Relaxed structures: amorphous Al51Ca27Ba22 oxynitride with 50% N

A learned potential made each cell by melting and quenching, and DFT then relaxed it at 0 K.

A cell of the glass, with its volume free (Al25Ba11Ca14N25O25), relaxed in r2SCAN+rVV10:
100
Lattice="11.5302 0 0 0 11.5302 0 0 0 11.5302" pbc="T T T"
O 4.386 10.012 0.02
O 8.048 2.595 0.217
N 0.432 2.677 0.57
N 0.931 10.915 0.567
O 0.556 6.56 0.892
N 6.771 8.469 1.008
Al 5.896 10.087 0.964
Al 2.348 6.486 1.09
N 9.71 8.515 1.168
Al 1.161 1.119 1.285
N 7.035 0.027 1.425
Ca 9.824 1.956 1.383
N 2.952 1.472 1.709
Ba 7.925 5.05 1.799
O 5.497 5.803 1.771
Al 10.912 7.411 1.9
Ca 3.043 10.532 1.887
Ca 0.266 4.514 2.011
N 2.706 4.869 1.981
Al 8.21 8.884 2.046
Ca 10.813 10.344 2.125
O 2.804 7.794 2.281
Ca 5.261 1.578 2.39
Al 2.794 3.079 2.679
O 5.242 10.092 2.673
O 11.474 0.897 2.76
Al 4.409 5.022 2.877
Ca 5.186 7.821 2.923
N 10.267 6.114 3.018
O 0.27 8.603 2.984
Al 6.925 10.998 3.185
N 9.904 3.272 3.412
N 4.409 3.328 3.53
O 1.335 3.157 3.72
Al 1.887 8.541 3.707
N 8.272 9.809 3.664
Al 11.34 2.252 3.915
N 2.918 9.965 4.191
Al 9.962 4.869 4.27
N 5.861 0.364 4.376
O 4.634 6.072 4.4
Al 4.767 10.176 4.567
Ca 10.557 7.64 4.696
Ba 2.199 5.469 5.105
N 5.854 8.605 5.054
Ba 2.56 0.972 5.266
O 1.297 7.825 5.28
Al 7.587 9.185 5.39
O 11.474 1.688 5.545
Ba 10.079 11.179 5.744
Al 5.404 6.991 5.819
Ba 5.259 3.689 5.903
N 9.958 5.43 5.979
Al 5.966 0.292 6.199
N 8.998 8.339 6.27
O 4.47 10.773 6.348
Ca 2.668 9.268 6.443
O 7.264 10.579 6.546
N 6.763 5.984 6.703
Al 8.598 6.573 6.707
Ba 8.419 3.141 6.94
O 4.036 7.388 6.977
O 0.812 10.532 7.003
Ba 0.193 3.467 7.19
N 2.963 4.206 7.171
N 6.195 1.656 7.373
O 9.37 0.929 7.724
Ba 11.234 8.314 7.71
O 2.463 1.318 7.856
Ba 5.317 9.163 8.257
Al 2.925 2.908 8.43
Al 1.504 11.442 8.37
O 8.795 6.365 8.52
Ca 7.6 11.508 8.516
Al 7.078 5.698 8.597
Ca 3.832 5.918 8.664
O 2.736 10.275 9.008
Al 5.977 2.37 9.112
N 7.108 3.907 9.177
Al 10.026 1.182 9.307
O 5.995 6.821 9.436
N 0.284 0.706 9.524
O 4.248 2.801 9.618
N 10.16 3.03 9.589
O 1.579 3.438 9.553
O 11.31 9.235 9.962
Ba 11.16 5.625 10.145
N 6.259 0.832 10.162
Ca 3.985 0.383 10.321
Al 0.321 2.443 10.32
Al 8.541 3.684 10.37
Ba 8.621 8.341 10.471
N 9.311 0.089 10.687
Al 11.187 10.878 10.702
Ca 2.039 9.022 10.761
N 2.972 6.536 10.859
O 9.041 5.188 11.206
Ca 2.974 3.848 11.331
Al 7.611 0.824 11.391
Ca 5.207 7.072 11.457

A cell of the glass, with its volume free (Al25Ba11Ca13N25O24), relaxed in r2SCAN+rVV10:
98
Lattice="11.5776 0 0 0 11.5776 0 0 0 11.5776" pbc="T T T"
O 2.965 0.665 0.12
Al 6.406 7.456 0.102
O 6.594 9.209 0.141
Al 2.69 4.589 0.423
Ca 10.431 9.777 0.66
O 6.027 0.244 0.878
Al 3.391 2.251 0.885
Ba 11.057 3.991 0.885
O 7.008 2.802 1.126
O 3.319 8.318 1.144
N 8.608 4.96 1.246
O 0.835 10.697 1.2
Al 4.268 6.833 1.296
Al 6.928 10.378 1.4
N 1.86 3.138 1.48
N 8.665 10.888 1.635
N 6.064 6.548 1.8
N 3.127 5.583 1.957
Ba 3.805 10.594 2.049
Al 6.124 1.599 2.071
Ba 1.185 7.547 2.1
N 9.713 2.219 2.346
Al 8.282 3.451 2.271
N 4.456 2.16 2.387
Al 7.748 6.003 2.457
Ba 0.492 0.854 2.868
Al 1.989 4.393 2.884
O 6.263 9.776 2.94
Al 8.836 0.672 2.956
O 0.415 5.147 3.225
Ca 4.96 4.64 3.432
N 7.156 1.308 3.613
Ca 8.466 9.376 3.616
N 8.577 7.079 3.718
Al 3.386 2.108 3.826
N 7.643 4.254 3.885
O 9.938 11.379 4.117
N 2.771 3.727 4.402
N 3.084 0.486 4.52
Ca 6.126 7.809 4.6
Ca 5.832 11.241 4.664
Al 8.372 5.683 4.935
Al 7.173 2.675 4.973
Ba 10.519 3.031 4.96
Ca 11.422 6.385 5.006
N 4.468 5.951 5.475
O 7.346 9.491 5.64
Al 2.768 5.091 5.679
N 1.929 7.139 5.728
O 9.803 5.196 5.865
Ba 2.155 10.094 5.935
N 4.629 9.077 6.002
N 5.814 3.206 6.127
O 7.179 6.126 6.149
O 8.471 2.134 6.172
Al 3.749 7.489 6.269
Ba 9.448 10.608 6.416
Al 5.754 5.079 6.458
Ca 4.032 1.444 6.657
Al 6.075 9.865 6.945
N 6.321 0.164 7.047
N 1.884 4.775 7.281
Al 7.702 1.294 7.583
Al 1.7 6.636 7.567
O 0.122 10.988 7.707
O 2.945 11.515 7.977
Al 5.79 3.158 8.064
O 3.407 7.186 8.101
N 5.777 4.948 8.344
Ba 8.529 5.104 8.265
O 9.178 0.668 8.483
O 4.286 2.449 8.607
O 6.219 9.307 8.587
Ca 5.628 7.153 8.831
N 0.6 7.453 8.757
Al 1.476 11.296 8.8
O 7.17 2.397 8.899
Ba 0.588 3.317 8.919
Ca 3.571 4.602 9.083
Al 10.615 11.451 9.134
Ba 4.951 0.151 9.669
Al 0.009 8.784 9.859
Ca 7.945 9.14 9.859
N 0.441 0.787 10.017
O 10.568 5.096 10.007
N 10.137 9.913 9.955
O 1.639 9.976 10.092
Al 0.34 6.279 10.186
N 7.504 6.894 10.332
Ca 2.78 7.833 10.348
N 1.833 5.334 10.611
O 4.768 6.819 11.077
Ba 8.495 1.305 11.224
Al 1.423 11.433 11.296
O 4.058 3.577 11.399
Ca 6.289 4.584 11.396
Ca 9.387 6.476 11.408
N 11.459 7.678 11.418

A cell of the glass, with its volume free (Al25Ba11Ca14N25O25), relaxed in r2SCAN+rVV10:
100
Lattice="11.5598 0 0 0 11.5598 0 0 0 11.5598" pbc="T T T"
O 9.579 0.277 0.072
Ca 8.001 1.898 0.08
Al 4.595 2.665 0.091
N 3.657 1.08 0.414
O 9.119 3.796 0.54
O 0.326 2.786 0.668
Ca 4.874 5.671 0.675
O 6.968 6.502 0.717
N 7.59 9.344 0.77
O 2.297 9.995 0.795
O 4.376 7.921 0.911
Ca 2.289 2.976 1.527
Al 3.136 11.375 1.722
N 4.972 3.561 1.796
Al 7.578 7.755 1.866
Ba 11.055 0.572 2.038
Ba 1.835 7.609 2.184
O 7.512 1.244 2.297
Ba 7.473 4.364 2.402
O 9.207 7.191 2.387
Al 4.883 8.644 2.418
N 4.672 10.509 2.512
Ba 10.78 4.717 2.568
Ca 7.253 10.5 2.751
O 2.685 5.086 2.894
N 2.264 0.84 3.031
Al 4.227 4.265 3.333
N 6.434 8.024 3.28
Ba 5.239 1.39 3.452
N 9.767 2.542 3.682
Al 8.491 1.282 3.844
Ca 10.609 8.26 3.842
N 3.784 8.225 3.908
O 9.127 11.109 3.885
O 0.61 9.927 3.996
O 0.531 6.54 4.117
N 0.78 3.553 4.311
Al 2.037 2.215 4.398
Al 1.647 5.144 4.448
Al 4.334 9.974 4.358
Al 1.724 11.23 4.415
N 5.31 5.253 4.487
Al 5.167 7.116 4.517
N 3.684 3.022 4.783
Al 11.042 2.4 4.977
O 5.837 10.569 5.191
N 0.966 1.01 5.434
N 7.452 1.576 5.361
O 3.091 10.644 5.4
Ba 7.72 8.6 5.635
Ca 10.502 10.871 5.685
Al 4.112 4.605 5.788
N 2.532 5.554 5.992
Ba 1.664 8.046 6.001
O 10.412 8.655 5.979
Al 6.676 0.16 6.245
O 5.432 7.594 6.204
Ba 7.187 4.032 6.284
N 10.413 1.933 6.717
Al 8.69 1.384 6.88
Ca 3.659 1.819 6.966
N 8.239 11.087 7.097
Al 0.648 1.514 7.226
O 1.668 2.991 7.439
O 8.318 6.154 7.379
Al 2.419 4.604 7.545
O 5.561 0.695 7.599
N 4.405 4.088 7.6
Ba 4.514 9.719 7.704
Ba 10.55 4.601 7.836
Ca 6.223 6.645 7.981
Ca 9.688 8.094 8.013
O 7.859 2.279 8.159
O 6.86 8.771 8.502
N 1.104 0.627 8.758
Al 7.879 10.276 8.754
Al 6.579 1.385 9.03
N 1.696 5.247 9.028
O 11 6.924 9.168
Al 4.845 4.007 9.44
Ca 10.412 0.582 9.485
O 10.723 2.979 9.736
N 9.338 9.643 9.708
O 4.913 5.948 9.8
Ca 1.487 2.872 9.856
N 7.223 11.512 10.05
Al 3.082 5.707 10.14
N 5.845 2.626 10.22
Al 0.728 6.323 10.154
N 4.181 9.666 10.187
Ca 2.397 11.271 10.375
Ca 6.085 8.229 10.728
N 3.508 4 10.847
N 2.207 7.136 10.988
Al 8.54 10.466 11.149
Ba 9.362 7.098 11.151
Al 10.679 3.705 11.309
Al 3.178 8.677 11.309
O 11.344 5.385 11.383
Ca 5.451 11.118 11.514

A cell of the glass, with its volume free (Al27Ba11Ca13N25O27), relaxed in r2SCAN+rVV10:
103
Lattice="11.5256 0 0 0 11.5256 0 0 0 11.5256" pbc="T T T"
Al 8.834 2.508 0.338
Al 4.024 8.187 0.349
O 10.187 10.183 0.348
N 2.569 7.156 0.442
N 6.914 2.381 0.688
O 1.756 4.31 0.86
N 9.998 1.419 1.331
Ba 4.149 3.029 1.298
O 10.158 6.761 1.314
O 7.264 8.102 1.509
N 4.594 9.543 1.487
N 7.543 10.994 1.52
Al 9.437 11.182 1.646
Al 3.929 11.304 1.624
N 9.049 3.962 1.798
Al 6.811 1.071 1.997
Al 6.434 9.575 2.032
Al 7.241 3.577 2.13
Ba 1.041 9.702 2.208
O 2.393 0.296 2.302
Ba 1.072 2.501 2.529
Al 9.716 5.545 2.55
O 5.168 0.676 2.597
Ca 9.193 8.375 2.749
Al 9.435 2.351 2.903
O 5.987 4.561 2.901
Ba 1.939 6.137 2.85
Ca 6.506 6.834 3.148
N 7.602 2.111 3.321
N 10.129 10.68 3.364
N 3.2 3.716 3.664
O 11.16 5.276 3.652
O 6.495 9.308 3.837
N 8.682 6.308 3.901
Al 4.509 4.909 4.083
N 4.37 6.754 4.231
Ca 4.228 9.05 4.269
N 10.484 2.119 4.442
Al 10.802 0.306 4.609
Ca 4.507 1.674 4.567
O 1.98 9.354 4.725
Ba 7.674 11.519 4.677
Al 10.117 5.876 5.019
Ba 7.545 3.965 5.192
O 3.077 0.394 5.671
O 5.162 4.456 5.663
Ba 1.88 3.186 5.815
Al 1.785 10.739 5.882
O 10.702 7.201 6.005
O 9.852 4.496 6.118
N 0.109 0.052 6.19
O 6.018 1.162 6.213
Al 10.195 2.737 6.238
Ca 1.284 7.74 6.292
Ca 5.32 6.803 6.464
Ba 7.604 9.216 6.94
O 1.513 5.443 6.989
N 8.777 1.908 7.129
Al 4.945 4.047 7.344
O 8.133 6.935 7.351
N 4.91 8.925 7.43
Al 6.996 1.813 7.542
O 3.766 2.791 7.501
Ca 4.23 0.569 7.648
Al 9.92 7.299 7.633
N 1.619 9.929 7.556
Al 11.278 10.403 7.696
N 11.41 2.903 7.803
O 6.584 3.554 7.774
Al 3.158 9.154 8.093
Al 0.696 1.221 8.233
Al 0.295 4.847 8.243
N 4.471 5.584 8.197
N 10.075 9.077 8.2
Ca 8.496 4.857 8.324
Al 2.675 5.885 8.326
O 2.438 7.598 8.412
Al 9.807 1.959 8.702
N 10.494 6.007 8.83
N 10.76 0.321 8.952
O 6.246 1.166 9.008
Al 5.385 9.018 9.228
N 2.113 1.042 9.346
Ca 2.984 3.122 9.568
N 1.651 5.054 9.627
O 6.962 9.677 9.622
O 3.928 10.087 9.569
Ca 9.145 10.456 9.839
O 6.94 5.532 9.942
Al 5.203 5.881 9.9
N 9.098 2.882 10.114
Ca 6.539 3.304 10.141
Ba 0.64 8.125 10.24
O 5.092 7.694 10.446
Al 2.846 11.285 10.403
Ca 6.146 0 10.839
N 4.323 4.671 10.941
Ba 8.205 7.425 10.852
Ca 0.074 0.41 11.141
Ba 10.949 4.762 11.202
Al 2.632 5.421 11.247
O 1.663 10.365 11.288
O 4.04 0.523 11.517

A cell of the glass, with its volume free (Al25Ba11Ca13N25O24), relaxed in r2SCAN+rVV10:
98
Lattice="11.4349 0 0 0 11.4349 0 0 0 11.4349" pbc="T T T"
N 1.24 9.712 0.114
O 9.18 10.31 0.125
Ca 6.865 3.937 0.208
N 7.354 7.967 0.246
N 0.336 6.597 0.406
Ba 3.692 2.193 0.466
N 9.396 4.602 0.606
Al 10.236 2.938 1.002
Al 8.123 9.392 1.141
Ba 3.037 5.554 1.165
O 4.443 11.275 1.174
O 5.805 5.538 1.254
O 6.183 2.095 1.517
Al 10.986 5.276 1.543
N 0.471 3.5 1.578
Al 6.478 7.11 1.56
Ba 11.044 11.218 1.806
O 9.417 1.759 1.957
O 3.168 7.99 2.053
O 7.038 10.645 2.111
Al 5.736 0.485 2.226
Ca 0.804 7.911 2.445
O 3.509 3.331 2.846
O 8.751 8.918 2.789
Al 1.572 3.006 2.969
Ca 3.179 10.492 2.963
N 5.997 7.981 3.066
Ca 5.847 4.127 3.174
N 10.682 5.941 3.193
Al 4.218 7.581 3.44
Al 7.097 9.362 3.458
N 2.026 1.303 3.614
N 5.061 0.509 3.93
N 4.292 5.868 4.043
Al 3.819 1.813 4.126
N 0.892 9.867 4.131
Ba 9.786 3.328 4.154
N 1.456 4.203 4.368
Al 3.272 4.479 4.403
Ca 9.233 7.219 4.38
O 1.405 7.088 4.509
O 3.629 8.813 4.631
Al 0.38 5.675 4.657
Al 1.129 0.213 4.82
N 7.208 3.734 4.948
N 10.698 0.511 5.142
Al 10.703 10.108 5.122
Ba 7.648 0.961 5.188
Al 1.893 8.605 5.159
O 7.154 9.766 5.169
N 4.05 3.118 5.516
Ca 5.475 6.617 5.887
Ca 1.771 2.635 5.991
N 9.862 8.893 6.076
Al 5.814 3.451 6.187
N 10.768 5.466 6.204
O 7.631 7.154 6.241
N 2.082 0.369 6.428
Ba 4.807 10.165 6.378
Al 8.094 8.87 6.46
Ca 8.213 5 6.671
N 1.684 8.746 6.932
O 9.541 3.077 7.225
Ca 10.862 1.107 7.452
N 6.464 2.16 7.488
N 5.81 4.904 7.464
Ca 11.189 7.485 7.54
Al 10.913 4.28 7.597
Al 1.664 10.453 7.572
O 4.348 7.659 7.82
O 0.811 3.092 7.851
O 7.536 9.328 8.051
Al 8.224 2.273 8.179
Ba 3.255 5.139 8.213
Ba 3.825 1.313 8.383
Al 2.774 8.326 8.364
O 8.918 0.743 8.592
Al 6.196 3.623 8.727
O 0.347 10.892 8.753
Ba 6.589 7.281 8.998
N 2.995 10.146 8.955
Ca 9.514 10.068 9.194
N 10.774 5.021 9.321
N 7.886 3.62 9.504
N 1.844 7.212 9.525
O 10.577 8.182 9.72
O 5.04 3.37 10.024
Ca 0.812 2.775 10.106
Al 1.59 10.811 10.114
Al 9.524 4.018 10.232
Al 0.852 5.747 10.208
O 2.094 1.038 10.392
O 2.115 4.506 10.425
O 10.179 2.376 10.741
Al 0.666 8.188 10.697
Ca 9.461 6.876 11.108
Ba 7.966 0.975 11.217
Ba 4.051 9.186 11.337

A cell of the glass, with its volume free (Al25Ba11Ca14N25O25), relaxed in r2SCAN+rVV10:
100
Lattice="11.5314 0 0 0 11.5314 0 0 0 11.5314" pbc="T T T"
Al 5.277 9.918 0.131
Ca 3.01 4.938 0.18
Ba 6.71 6.885 0.195
O 0.422 9.691 0.249
Al 8.149 9.899 0.31
Al 2.129 1.99 0.551
N 0.861 3.408 0.621
N 9.123 8.252 0.62
N 3.419 9.53 0.568
Ca 5.576 2.454 0.675
Al 2.785 7.828 1.105
Al 10.55 9.363 1.228
O 9.51 10.83 1.227
N 4.27 6.613 1.391
N 6.589 9.694 1.397
Ba 9.696 1.789 1.548
O 9.691 5.831 2.13
N 2.208 1.729 2.391
Al 1.189 3.36 2.419
Al 9.175 7.515 2.482
Ca 5.029 11.296 2.588
N 1.845 7.394 2.733
Al 3.586 2.793 2.922
N 2.666 4.362 2.931
Al 3.352 6.054 2.872
N 5.249 2.227 2.997
Ca 5.536 8.217 2.976
N 10.587 8.716 2.969
Ca 8.36 10.125 3.183
Ba 1.44 10.864 3.281
O 11.353 3.606 3.479
Al 10.085 4.87 3.512
N 7.747 7.666 3.638
Al 0.257 7.68 3.848
O 8.728 3.885 4.047
N 3.802 9.645 3.955
Ca 7.225 2.142 4.155
N 8.957 0.586 4.259
Al 2.822 8.115 4.28
Ba 6.696 5.418 4.518
N 3.911 6.574 4.51
O 6.287 10.81 4.465
O 10.835 6.103 4.602
Ca 1.569 5.31 4.918
Ca 10.098 2.359 5.153
Al 5.015 9.821 5.314
N 1.311 8.094 5.362
Al 7.759 8.154 5.504
Al 7.731 11.389 5.518
O 1.084 0.4 5.561
O 5.954 8.376 5.835
Ba 4.308 1.447 5.916
Ca 10.591 10.864 5.98
N 8.45 9.773 6.186
N 6.855 1.232 6.339
Al 9.979 5.845 6.343
N 8.285 6.592 6.459
O 4.287 10.49 6.773
Ca 0.981 2.18 6.86
N 10.57 4.044 6.874
O 1.939 4.429 6.88
Ba 4.22 6.748 6.907
Al 0.768 8 7.127
Ca 2.121 10.725 7.345
O 10.421 1.288 7.355
O 5.355 3.52 7.452
N 11.165 6.641 7.527
O 0.046 9.573 7.633
Al 6.639 2.244 7.824
Al 0.407 4.973 7.753
O 2.7 1.534 8.019
Al 9.787 2.819 8.084
O 2.145 7.553 8.24
Ba 6.48 10.265 8.156
Ba 6.983 5.359 8.448
Ba 9.378 8.411 8.35
N 8.046 3.14 8.515
Ca 3.386 3.662 8.589
O 5.973 1.178 9.128
N 1.081 4.779 9.485
O 3.803 5.765 9.514
Al 2.089 6.294 9.504
O 2.5 10.318 9.544
Ba 10.664 0.006 9.782
Ca 3.747 0.731 9.822
Ca 3.58 8.441 9.843
N 10.329 2.75 9.932
N 8.101 10.78 10.226
Al 8.523 3.317 10.312
O 5.646 8.85 10.254
Al 0.289 3.512 10.47
Al 7.018 0.702 10.557
O 8.355 5.093 10.618
O 1.992 7.058 11.125
O 1.671 0.567 11.248
O 3.524 2.727 11.181
Al 1.966 10.353 11.247
Ba 10.643 6.234 11.353
O 5.391 0.208 11.486
N 7.681 2.173 11.485
